Relaxed structures from a DFT study of Al on Ni's site at the 1/2⟨110⟩ edge dislocation in Ni (Fm-3m)

They can include metastable forms and reference structures, such as a clean host or a free molecule. Learned potentials proposed many of the starting structures, and made any amorphous part.

The defect in the dipole's cell (AlNi743, net moment 476.2 μB), relaxed in RPBE with the first 506 atoms held:
744
Lattice="39.1815 0 0 0.065 24.6281 2.177 0 0 8.7077" pbc="T T T"
Ni 5.108 1.244 0.644
Ni 7.734 1.296 0.631
Ni 10.379 1.299 0.629
Ni 13.014 1.258 0.639
Ni 28.683 6.847 0.636
Ni 23.668 6.92 0.636
Ni 26.174 6.865 0.636
Ni 31.193 6.863 0.636
Ni 33.701 6.915 0.635
Ni 21.172 7.009 0.636
Ni 36.202 7.001 0.634
Ni 18.698 7.128 0.649
Ni 38.684 7.111 0.64
Ni 18.248 1.038 0.679
Ni 39.068 1.021 0.682
Ni 2.495 1.144 0.663
Ni 15.633 1.165 0.658
Ni 1.95 7.242 0.672
Ni 16.267 7.271 0.694
Ni 4.35 7.377 0.751
Ni 13.881 7.39 0.792
Ni 6.726 7.414 0.866
Ni 9.112 7.386 0.933
Ni 11.504 7.396 0.901
Ni 17.029 3.124 1.344
Ni 3.725 3.226 1.322
Ni 14.4 3.247 1.309
Ni 6.372 3.305 1.284
Ni 9.052 3.316 1.261
Ni 11.738 3.307 1.273
Ni 22.227 2.881 1.39
Ni 35.106 2.874 1.392
Ni 19.637 2.994 1.37
Ni 37.691 2.981 1.375
Ni 1.107 3.103 1.352
Ni 24.971 8.947 1.364
Ni 27.45 8.913 1.356
Ni 29.931 8.911 1.356
Ni 32.411 8.943 1.363
Ni 22.498 9.021 1.375
Ni 34.887 9.013 1.372
Ni 20.04 9.131 1.393
Ni 37.35 9.117 1.386
Ni 0.614 9.246 1.412
Ni 17.6 9.268 1.424
Ni 3.046 9.382 1.454
Ni 15.171 9.404 1.471
Ni 5.475 9.473 1.51
Ni 12.743 9.474 1.529
Ni 0.458 15.472 1.48
Ni 17.768 15.489 1.479
Ni 2.919 15.581 1.495
Ni 15.308 15.595 1.495
Ni 5.393 15.655 1.505
Ni 7.874 15.692 1.512
Ni 10.355 15.694 1.513
Ni 12.835 15.663 1.506
Ni 7.901 9.487 1.557
Ni 10.321 9.48 1.565
Ni 7.706 5.32 1.839
Ni 10.4 5.315 1.826
Ni 4.979 5.29 1.928
Ni 13.115 5.297 1.888
Ni 18.449 5.08 2.047
Ni 2.304 5.186 2.016
Ni 15.824 5.208 1.991
Ni 26.131 4.813 2.101
Ni 28.675 4.793 2.104
Ni 31.219 4.811 2.102
Ni 23.583 4.872 2.093
Ni 33.765 4.868 2.095
Ni 21.026 4.964 2.076
Ni 36.318 4.956 2.081
Ni 38.884 5.065 2.058
Ni 21.322 11.14 2.126
Ni 36.073 11.129 2.122
Ni 38.519 11.255 2.146
Ni 6.521 23.87 2.143
Ni 9.123 23.899 2.14
Ni 11.729 23.88 2.143
Ni 18.88 11.273 2.152
Ni 1.777 11.389 2.175
Ni 16.441 11.41 2.183
Ni 4.22 11.498 2.208
Ni 13.998 11.509 2.219
Ni 6.668 11.551 2.242
Ni 1.602 17.592 2.234
Ni 16.632 17.608 2.233
Ni 4.101 17.68 2.233
Ni 6.608 17.737 2.232
Ni 11.627 17.743 2.233
Ni 14.134 17.693 2.233
Ni 9.118 17.758 2.233
Ni 19.539 23.582 2.188
Ni 37.903 23.568 2.189
Ni 1.325 23.69 2.171
Ni 16.931 23.709 2.169
Ni 3.924 23.797 2.155
Ni 14.329 23.814 2.152
Ni 9.111 11.559 2.261
Ni 11.552 11.55 2.251
Ni 1.19 1.083 2.85
Ni 16.941 1.103 2.846
Ni 3.801 1.199 2.83
Ni 14.324 1.217 2.825
Ni 6.419 1.277 2.813
Ni 9.055 1.302 2.806
Ni 11.7 1.285 2.81
Ni 29.938 6.85 2.813
Ni 24.92 6.888 2.813
Ni 27.428 6.852 2.813
Ni 32.447 6.885 2.813
Ni 22.418 6.961 2.812
Ni 34.953 6.954 2.812
Ni 19.931 7.065 2.817
Ni 37.446 7.053 2.812
Ni 0.732 7.174 2.829
Ni 17.476 7.196 2.843
Ni 19.554 0.973 2.865
Ni 37.765 0.959 2.868
Ni 3.156 7.313 2.882
Ni 15.07 7.342 2.914
Ni 20.15 13.279 2.883
Ni 37.253 13.266 2.881
Ni 0.512 13.399 2.909
Ni 17.709 13.417 2.911
Ni 2.961 13.516 2.931
Ni 15.26 13.531 2.935
Ni 5.305 19.762 2.947
Ni 7.85 19.805 2.942
Ni 10.393 19.809 2.942
Ni 12.938 19.773 2.947
Ni 5.539 7.412 2.986
Ni 12.693 7.405 3.028
Ni 5.42 13.593 2.951
Ni 7.882 13.627 2.967
Ni 10.342 13.628 2.97
Ni 12.802 13.6 2.956
Ni 0.195 19.583 2.977
Ni 18.051 19.599 2.978
Ni 2.755 19.685 2.958
Ni 15.489 19.701 2.958
Ni 7.917 7.398 3.088
Ni 10.31 7.385 3.107
Ni 7.709 3.316 3.446
Ni 10.396 3.313 3.439
Ni 38.988 3.041 3.541
Ni 18.335 3.058 3.535
Ni 2.413 3.166 3.515
Ni 15.718 3.189 3.505
Ni 5.044 3.275 3.48
Ni 13.074 3.287 3.467
Ni 26.21 8.926 3.536
Ni 28.69 8.908 3.532
Ni 31.171 8.923 3.536
Ni 23.733 8.979 3.546
Ni 33.65 8.973 3.544
Ni 20.934 2.935 3.558
Ni 36.397 2.925 3.561
Ni 21.267 9.072 3.56
Ni 36.121 9.061 3.555
Ni 18.818 9.197 3.583
Ni 38.576 9.179 3.574
Ni 1.832 9.315 3.608
Ni 16.385 9.34 3.623
Ni 18.992 15.424 3.644
Ni 38.416 15.409 3.645
Ni 3.975 21.765 3.647
Ni 6.55 21.832 3.638
Ni 11.697 21.841 3.638
Ni 14.274 21.78 3.647
Ni 9.123 21.859 3.636
Ni 4.26 9.437 3.658
Ni 13.957 9.45 3.677
Ni 6.689 9.487 3.714
Ni 9.111 9.482 3.743
Ni 11.531 9.481 3.729
Ni 1.686 15.53 3.666
Ni 16.54 15.546 3.665
Ni 4.155 15.623 3.677
Ni 14.072 15.634 3.678
Ni 6.633 15.678 3.686
Ni 9.115 15.697 3.69
Ni 11.595 15.683 3.687
Ni 1.394 21.666 3.663
Ni 16.857 21.684 3.663
Ni 9.055 5.318 4.001
Ni 11.751 5.312 4.023
Ni 6.346 5.315 4.052
Ni 14.48 5.262 4.12
Ni 19.742 5.019 4.241
Ni 37.598 5.008 4.248
Ni 0.997 5.125 4.218
Ni 17.145 5.144 4.201
Ni 3.63 5.245 4.156
Ni 24.858 4.838 4.275
Ni 27.404 4.798 4.28
Ni 29.947 4.797 4.28
Ni 32.491 4.835 4.277
Ni 22.306 4.915 4.263
Ni 35.04 4.909 4.266
Ni 22.548 11.086 4.291
Ni 34.847 11.077 4.288
Ni 20.1 11.204 4.315
Ni 37.297 11.19 4.31
Ni 0.557 11.322 4.337
Ni 17.661 11.343 4.344
Ni 2.625 23.747 4.339
Ni 5.222 23.839 4.325
Ni 15.63 23.765 4.337
Ni 7.821 23.89 4.318
Ni 10.426 23.895 4.318
Ni 13.029 23.852 4.323
Ni 2.998 11.449 4.368
Ni 5.444 11.532 4.402
Ni 12.774 11.536 4.413
Ni 15.22 11.467 4.377
Ni 7.89 11.559 4.431
Ni 10.331 11.557 4.436
Ni 0.359 17.538 4.409
Ni 2.849 17.64 4.411
Ni 17.874 17.554 4.407
Ni 5.354 17.713 4.409
Ni 12.881 17.723 4.41
Ni 15.385 17.654 4.41
Ni 7.863 17.752 4.409
Ni 10.373 17.755 4.41
Ni 18.234 23.647 4.355
Ni 39.206 23.63 4.357
Ni 18.248 1.038 5.032
Ni 39.068 1.021 5.036
Ni 2.495 1.144 5.017
Ni 5.109 1.244 4.998
Ni 15.633 1.165 5.012
Ni 7.734 1.296 4.985
Ni 10.379 1.299 4.983
Ni 13.014 1.258 4.993
Ni 28.683 6.847 4.99
Ni 23.668 6.92 4.989
Ni 26.174 6.865 4.99
Ni 31.193 6.863 4.99
Ni 33.701 6.915 4.989
Ni 21.172 7.009 4.99
Ni 36.202 7.001 4.988
Ni 18.698 7.128 5.003
Ni 38.684 7.111 4.994
Ni 1.95 7.242 5.026
Ni 16.267 7.271 5.048
Ni 4.35 7.376 5.105
Ni 13.881 7.39 5.146
Ni 18.93 13.349 5.075
Ni 38.473 13.333 5.073
Ni 1.735 13.461 5.097
Ni 16.486 13.479 5.1
Ni 4.189 13.56 5.118
Ni 6.651 13.615 5.137
Ni 9.112 13.63 5.148
Ni 11.572 13.618 5.142
Ni 14.032 13.571 5.123
Ni 1.477 19.636 5.143
Ni 4.031 19.727 5.128
Ni 14.212 19.741 5.128
Ni 16.768 19.653 5.144
Ni 6.578 19.788 5.12
Ni 9.122 19.812 5.119
Ni 11.665 19.796 5.121
Ni 6.726 7.414 5.22
Ni 9.112 7.386 5.287
Ni 11.504 7.395 5.255
Ni 6.372 3.305 5.638
Ni 9.051 3.316 5.615
Ni 11.738 3.307 5.626
Ni 22.227 2.881 5.744
Ni 35.106 2.874 5.746
Ni 19.637 2.994 5.724
Ni 37.691 2.981 5.728
Ni 1.107 3.103 5.706
Ni 17.029 3.124 5.698
Ni 3.725 3.226 5.675
Ni 14.4 3.247 5.663
Ni 24.971 8.947 5.717
Ni 27.45 8.913 5.71
Ni 29.931 8.911 5.71
Ni 32.411 8.943 5.716
Ni 22.498 9.021 5.729
Ni 34.887 9.013 5.726
Ni 20.04 9.131 5.746
Ni 37.35 9.117 5.739
Ni 0.614 9.246 5.765
Ni 17.6 9.268 5.778
Ni 3.046 9.382 5.808
Ni 15.171 9.404 5.825
Ni 0.458 15.472 5.834
Ni 17.768 15.489 5.833
Ni 2.919 15.581 5.849
Ni 15.308 15.595 5.849
Ni 0.1 21.609 5.85
Ni 18.153 21.625 5.85
Ni 2.686 21.719 5.832
Ni 15.564 21.736 5.831
Ni 5.263 21.803 5.819
Ni 12.985 21.815 5.818
Ni 7.837 21.851 5.813
Ni 10.41 21.855 5.814
Ni 5.475 9.473 5.864
Ni 7.901 9.487 5.911
Ni 10.321 9.48 5.919
Ni 12.743 9.474 5.883
Ni 5.393 15.655 5.858
Ni 7.874 15.692 5.866
Ni 10.355 15.694 5.867
Ni 12.835 15.663 5.86
Ni 7.706 5.32 6.193
Ni 10.4 5.315 6.18
Ni 13.115 5.297 6.241
Ni 15.824 5.208 6.345
Ni 4.98 5.29 6.282
Ni 23.583 4.872 6.447
Ni 33.765 4.868 6.449
Ni 21.026 4.964 6.43
Ni 36.318 4.956 6.435
Ni 18.449 5.08 6.401
Ni 38.884 5.065 6.412
Ni 2.304 5.186 6.37
Ni 26.131 4.813 6.455
Ni 28.675 4.793 6.458
Ni 31.219 4.811 6.456
Ni 21.322 11.14 6.479
Ni 36.073 11.129 6.476
Ni 18.88 11.273 6.506
Ni 38.519 11.255 6.5
Ni 1.777 11.389 6.529
Ni 16.441 11.41 6.537
Ni 19.539 23.582 6.542
Ni 37.903 23.568 6.542
Ni 1.325 23.69 6.525
Ni 16.931 23.709 6.523
Ni 3.924 23.797 6.508
Ni 14.329 23.814 6.506
Ni 6.521 23.87 6.497
Ni 9.123 23.899 6.494
Ni 11.729 23.88 6.496
Ni 4.22 11.498 6.562
Ni 13.998 11.509 6.572
Ni 6.668 11.551 6.596
Ni 9.111 11.559 6.614
Ni 11.552 11.55 6.605
Ni 1.602 17.592 6.588
Ni 16.632 17.608 6.587
Ni 4.101 17.68 6.587
Ni 6.608 17.737 6.586
Ni 11.627 17.743 6.587
Ni 14.134 17.693 6.587
Ni 9.118 17.758 6.587
Ni 19.554 0.973 7.219
Ni 37.765 0.959 7.222
Ni 1.19 1.083 7.204
Ni 16.941 1.103 7.2
Ni 3.801 1.199 7.184
Ni 14.324 1.217 7.179
Ni 6.419 1.277 7.167
Ni 9.056 1.302 7.16
Ni 11.699 1.285 7.164
Ni 29.938 6.85 7.167
Ni 24.92 6.888 7.167
Ni 27.428 6.852 7.167
Ni 32.447 6.885 7.167
Ni 22.418 6.961 7.166
Ni 34.953 6.954 7.166
Ni 19.931 7.065 7.171
Ni 37.446 7.053 7.167
Ni 0.732 7.174 7.183
Ni 17.476 7.196 7.197
Ni 3.156 7.313 7.236
Ni 20.15 13.279 7.237
Ni 37.253 13.266 7.235
Ni 15.07 7.342 7.268
Ni 5.539 7.412 7.34
Ni 0.512 13.399 7.263
Ni 17.709 13.417 7.265
Ni 2.961 13.516 7.285
Ni 15.26 13.531 7.289
Ni 5.42 13.593 7.305
Ni 7.882 13.627 7.321
Ni 10.342 13.628 7.324
Ni 12.802 13.6 7.31
Ni 0.195 19.583 7.331
Ni 18.051 19.599 7.332
Ni 2.755 19.685 7.312
Ni 15.489 19.701 7.312
Ni 5.305 19.762 7.3
Ni 7.85 19.805 7.296
Ni 10.393 19.809 7.296
Ni 12.938 19.773 7.301
Ni 7.917 7.398 7.442
Ni 12.694 7.405 7.382
Ni 10.31 7.385 7.461
Ni 5.044 3.275 7.834
Ni 7.709 3.316 7.8
Ni 10.396 3.314 7.793
Ni 13.074 3.287 7.821
Ni 20.934 2.935 7.912
Ni 36.397 2.925 7.915
Ni 38.988 3.041 7.895
Ni 18.335 3.058 7.889
Ni 2.413 3.167 7.869
Ni 15.718 3.19 7.859
Ni 26.21 8.926 7.89
Ni 28.69 8.908 7.886
Ni 31.171 8.923 7.89
Ni 23.733 8.979 7.9
Ni 33.65 8.973 7.898
Ni 21.267 9.072 7.914
Ni 36.121 9.061 7.909
Ni 18.818 9.197 7.937
Ni 38.576 9.179 7.928
Ni 1.832 9.315 7.962
Ni 16.385 9.34 7.977
Ni 4.26 9.437 8.012
Ni 13.957 9.45 8.031
Ni 18.992 15.424 7.998
Ni 38.416 15.409 7.999
Ni 1.686 15.53 8.02
Ni 16.54 15.546 8.019
Ni 4.155 15.623 8.031
Ni 14.072 15.634 8.032
Ni 6.633 15.678 8.04
Ni 9.115 15.697 8.045
Ni 11.595 15.683 8.042
Ni 1.394 21.666 8.017
Ni 16.857 21.684 8.016
Ni 3.975 21.765 8.001
Ni 6.55 21.832 7.992
Ni 11.697 21.841 7.992
Ni 14.274 21.78 8.001
Ni 9.123 21.859 7.99
Ni 6.689 9.487 8.068
Ni 9.111 9.482 8.098
Ni 11.531 9.481 8.083
Ni 6.346 5.315 8.406
Ni 9.054 5.318 8.355
Ni 11.751 5.312 8.377
Ni 3.63 5.245 8.51
Ni 14.48 5.262 8.474
Ni 24.858 4.838 8.629
Ni 27.404 4.798 8.634
Ni 29.947 4.797 8.635
Ni 32.491 4.835 8.631
Ni 22.306 4.915 8.617
Ni 35.04 4.909 8.62
Ni 19.742 5.019 8.595
Ni 37.598 5.008 8.602
Ni 0.997 5.125 8.572
Ni 17.145 5.144 8.556
Ni 22.548 11.086 8.645
Ni 34.847 11.077 8.642
Ni 20.1 11.204 8.669
Ni 37.297 11.19 8.664
Ni 0.557 11.322 8.691
Ni 17.661 11.343 8.698
Ni 2.998 11.449 8.722
Ni 15.22 11.467 8.731
Ni 18.234 23.647 8.709
Ni 39.206 23.63 8.711
Ni 2.625 23.747 8.694
Ni 5.222 23.839 8.679
Ni 15.63 23.765 8.691
Ni 7.821 23.89 8.672
Ni 10.426 23.895 8.672
Ni 13.029 23.852 8.677
Ni 5.444 11.532 8.757
Ni 12.774 11.536 8.767
Ni 7.89 11.559 8.785
Ni 10.331 11.557 8.79
Ni 0.359 17.538 8.763
Ni 2.85 17.64 8.765
Ni 17.874 17.554 8.761
Ni 5.354 17.713 8.763
Ni 12.881 17.723 8.764
Ni 15.385 17.654 8.764
Ni 7.863 17.752 8.763
Ni 10.373 17.755 8.764
Ni 18.93 13.349 9.429
Ni 38.473 13.333 9.427
Ni 1.735 13.461 9.452
Ni 16.486 13.479 9.454
Ni 4.189 13.56 9.472
Ni 6.651 13.615 9.491
Ni 9.112 13.63 9.502
Ni 11.572 13.618 9.496
Ni 14.032 13.571 9.477
Ni 1.477 19.636 9.497
Ni 4.031 19.727 9.482
Ni 14.212 19.741 9.482
Ni 16.768 19.653 9.498
Ni 6.578 19.788 9.475
Ni 9.121 19.812 9.473
Ni 11.665 19.796 9.475
Ni 0.1 21.609 10.204
Ni 18.153 21.625 10.204
Ni 2.686 21.719 10.186
Ni 15.564 21.736 10.185
Ni 5.263 21.803 10.173
Ni 12.985 21.815 10.173
Ni 7.837 21.851 10.168
Ni 10.41 21.855 10.168
Ni 26.06 0.732 0.722
Ni 28.665 0.703 0.725
Ni 31.267 0.729 0.723
Ni 23.46 0.803 0.713
Ni 33.865 0.797 0.714
Ni 20.857 0.911 0.697
Ni 36.464 0.901 0.699
Ni 25.068 15.133 1.35
Ni 24.807 2.798 1.402
Ni 27.382 2.752 1.407
Ni 29.955 2.751 1.408
Ni 32.529 2.794 1.403
Ni 32.336 15.126 1.354
Ni 22.64 15.217 1.406
Ni 34.764 15.21 1.409
Ni 37.195 15.343 1.453
Ni 20.211 15.355 1.451
Ni 28.702 17.212 1.92
Ni 26.318 17.198 1.986
Ni 31.086 17.187 1.996
Ni 23.774 11.042 2.103
Ni 26.234 10.989 2.084
Ni 28.695 10.972 2.075
Ni 31.156 10.984 2.084
Ni 33.618 11.035 2.102
Ni 23.941 17.225 2.097
Ni 33.463 17.219 2.108
Ni 35.861 17.346 2.19
Ni 21.548 17.354 2.185
Ni 19.109 17.493 2.223
Ni 38.304 17.478 2.226
Ni 27.405 23.306 2.234
Ni 30.048 23.304 2.234
Ni 24.771 23.356 2.225
Ni 32.678 23.352 2.224
Ni 35.294 23.448 2.207
Ni 22.152 23.456 2.207
Ni 27.478 13.045 2.79
Ni 29.919 13.042 2.791
Ni 25.033 13.071 2.815
Ni 32.366 13.064 2.817
Ni 27.362 0.712 2.901
Ni 29.966 0.711 2.901
Ni 24.758 0.762 2.897
Ni 32.568 0.758 2.897
Ni 35.165 0.846 2.884
Ni 22.158 0.854 2.883
Ni 34.812 13.143 2.85
Ni 22.588 13.151 2.851
Ni 20.637 19.478 3.013
Ni 36.796 19.466 3.009
Ni 34.166 19.349 3.073
Ni 23.276 19.356 3.083
Ni 25.987 19.291 3.181
Al 28.722 19.277 3.221
Ni 31.458 19.284 3.173
Ni 26.281 15.117 3.5
Ni 28.701 15.121 3.481
Ni 31.122 15.109 3.504
Ni 28.669 2.745 3.585
Ni 23.518 2.835 3.574
Ni 26.095 2.769 3.583
Ni 31.242 2.767 3.584
Ni 33.816 2.83 3.575
Ni 23.853 15.163 3.555
Ni 33.551 15.156 3.559
Ni 21.426 15.283 3.607
Ni 35.979 15.274 3.61
Ni 24.7 21.327 3.747
Ni 32.745 21.322 3.743
Ni 22.063 21.434 3.713
Ni 35.377 21.425 3.711
Ni 37.985 21.549 3.684
Ni 19.451 21.563 3.685
Ni 27.369 21.295 3.778
Ni 30.08 21.291 3.777
Ni 27.499 17.206 4.132
Ni 29.906 17.199 4.138
Ni 25.124 17.194 4.215
Ni 32.28 17.184 4.227
Ni 25.004 11.01 4.27
Ni 27.465 10.977 4.254
Ni 29.925 10.975 4.255
Ni 32.387 11.004 4.269
Ni 22.747 17.281 4.325
Ni 34.659 17.276 4.333
Ni 20.334 17.426 4.386
Ni 37.077 17.414 4.39
Ni 26.075 23.334 4.41
Ni 28.727 23.3 4.411
Ni 31.376 23.33 4.41
Ni 23.459 23.402 4.394
Ni 33.989 23.396 4.393
Ni 20.845 23.518 4.374
Ni 36.599 23.507 4.375
Ni 28.699 13.042 4.963
Ni 31.142 13.048 4.979
Ni 23.81 13.104 5.01
Ni 26.256 13.053 4.977
Ni 33.589 13.096 5.011
Ni 21.368 13.211 5.044
Ni 36.033 13.201 5.043
Ni 26.061 0.73 5.077
Ni 28.664 0.703 5.078
Ni 31.267 0.727 5.077
Ni 23.459 0.803 5.068
Ni 33.866 0.798 5.069
Ni 20.857 0.911 5.051
Ni 36.464 0.9 5.053
Ni 21.95 19.414 5.22
Ni 35.487 19.405 5.213
Ni 19.339 19.54 5.17
Ni 38.091 19.525 5.168
Ni 24.643 19.313 5.314
Ni 32.803 19.306 5.303
Ni 27.363 19.287 5.403
Ni 30.079 19.282 5.401
Ni 25.068 15.132 5.703
Ni 27.493 15.116 5.665
Ni 29.91 15.111 5.667
Ni 32.335 15.124 5.708
Ni 24.807 2.797 5.756
Ni 27.382 2.752 5.761
Ni 29.955 2.751 5.762
Ni 32.528 2.793 5.757
Ni 22.64 15.216 5.76
Ni 34.764 15.209 5.763
Ni 37.195 15.343 5.806
Ni 20.211 15.355 5.805
Ni 26.031 21.301 5.939
Ni 31.416 21.296 5.936
Ni 23.38 21.373 5.906
Ni 34.063 21.367 5.902
Ni 20.755 21.498 5.875
Ni 36.683 21.486 5.873
Ni 28.725 21.285 5.953
Ni 26.313 17.199 6.338
Ni 28.703 17.216 6.29
Ni 31.091 17.188 6.348
Ni 26.234 10.989 6.437
Ni 28.695 10.973 6.429
Ni 31.156 10.985 6.438
Ni 23.775 11.042 6.457
Ni 33.618 11.035 6.455
Ni 23.94 17.224 6.451
Ni 33.465 17.217 6.461
Ni 35.861 17.346 6.545
Ni 21.548 17.354 6.539
Ni 19.109 17.493 6.577
Ni 38.304 17.478 6.58
Ni 27.402 23.305 6.584
Ni 30.051 23.303 6.584
Ni 24.768 23.357 6.581
Ni 32.681 23.352 6.58
Ni 35.294 23.448 6.561
Ni 22.152 23.456 6.561
Ni 27.478 13.045 7.144
Ni 29.919 13.042 7.145
Ni 24.76 0.761 7.25
Ni 35.164 0.846 7.238
Ni 22.159 0.854 7.237
Ni 25.033 13.072 7.169
Ni 32.366 13.065 7.171
Ni 34.812 13.143 7.204
Ni 22.588 13.151 7.204
Ni 27.362 0.711 7.255
Ni 29.966 0.71 7.256
Ni 32.567 0.757 7.25
Ni 34.158 19.349 7.428
Ni 23.284 19.356 7.438
Ni 20.638 19.478 7.367
Ni 36.795 19.465 7.363
Ni 25.992 19.292 7.538
Ni 31.455 19.285 7.529
Ni 28.721 19.283 7.577
Ni 28.701 15.118 7.837
Ni 28.669 2.745 7.939
Ni 23.518 2.835 7.928
Ni 26.095 2.769 7.936
Ni 31.242 2.767 7.937
Ni 33.816 2.83 7.929
Ni 26.281 15.12 7.856
Ni 31.122 15.113 7.86
Ni 23.854 15.164 7.909
Ni 33.55 15.157 7.913
Ni 21.427 15.283 7.961
Ni 35.979 15.274 7.964
Ni 37.984 21.549 8.038
Ni 19.452 21.563 8.038
Ni 24.701 21.329 8.103
Ni 27.376 21.285 8.125
Ni 30.073 21.281 8.123
Ni 32.744 21.323 8.099
Ni 22.064 21.433 8.066
Ni 35.376 21.425 8.064
Ni 27.506 17.211 8.474
Ni 29.899 17.204 8.479
Ni 25.004 11.01 8.624
Ni 27.464 10.977 8.608
Ni 29.925 10.975 8.608
Ni 32.387 11.004 8.623
Ni 25.127 17.196 8.571
Ni 32.276 17.186 8.583
Ni 22.749 17.282 8.678
Ni 34.657 17.276 8.687
Ni 20.335 17.426 8.74
Ni 37.077 17.414 8.744
Ni 23.46 23.401 8.748
Ni 33.988 23.395 8.747
Ni 20.845 23.518 8.728
Ni 36.599 23.507 8.728
Ni 26.087 23.324 8.762
Ni 28.727 23.303 8.757
Ni 31.365 23.32 8.761
Ni 28.699 13.04 9.317
Ni 31.142 13.047 9.332
Ni 26.256 13.053 9.331
Ni 23.81 13.105 9.364
Ni 33.589 13.097 9.365
Ni 21.368 13.211 9.398
Ni 36.033 13.201 9.397
Ni 19.339 19.54 9.523
Ni 38.091 19.525 9.521
Ni 21.95 19.414 9.572
Ni 35.487 19.405 9.565
Ni 24.643 19.314 9.669
Ni 27.357 19.284 9.733
Ni 30.089 19.279 9.728
Ni 32.804 19.308 9.657
Ni 27.49 15.113 10.018
Ni 29.912 15.108 10.019
Ni 20.755 21.498 10.228
Ni 36.683 21.487 10.227
Ni 26.038 21.3 10.296
Ni 28.725 21.288 10.297
Ni 31.409 21.295 10.293
Ni 23.379 21.373 10.261
Ni 34.064 21.367 10.258
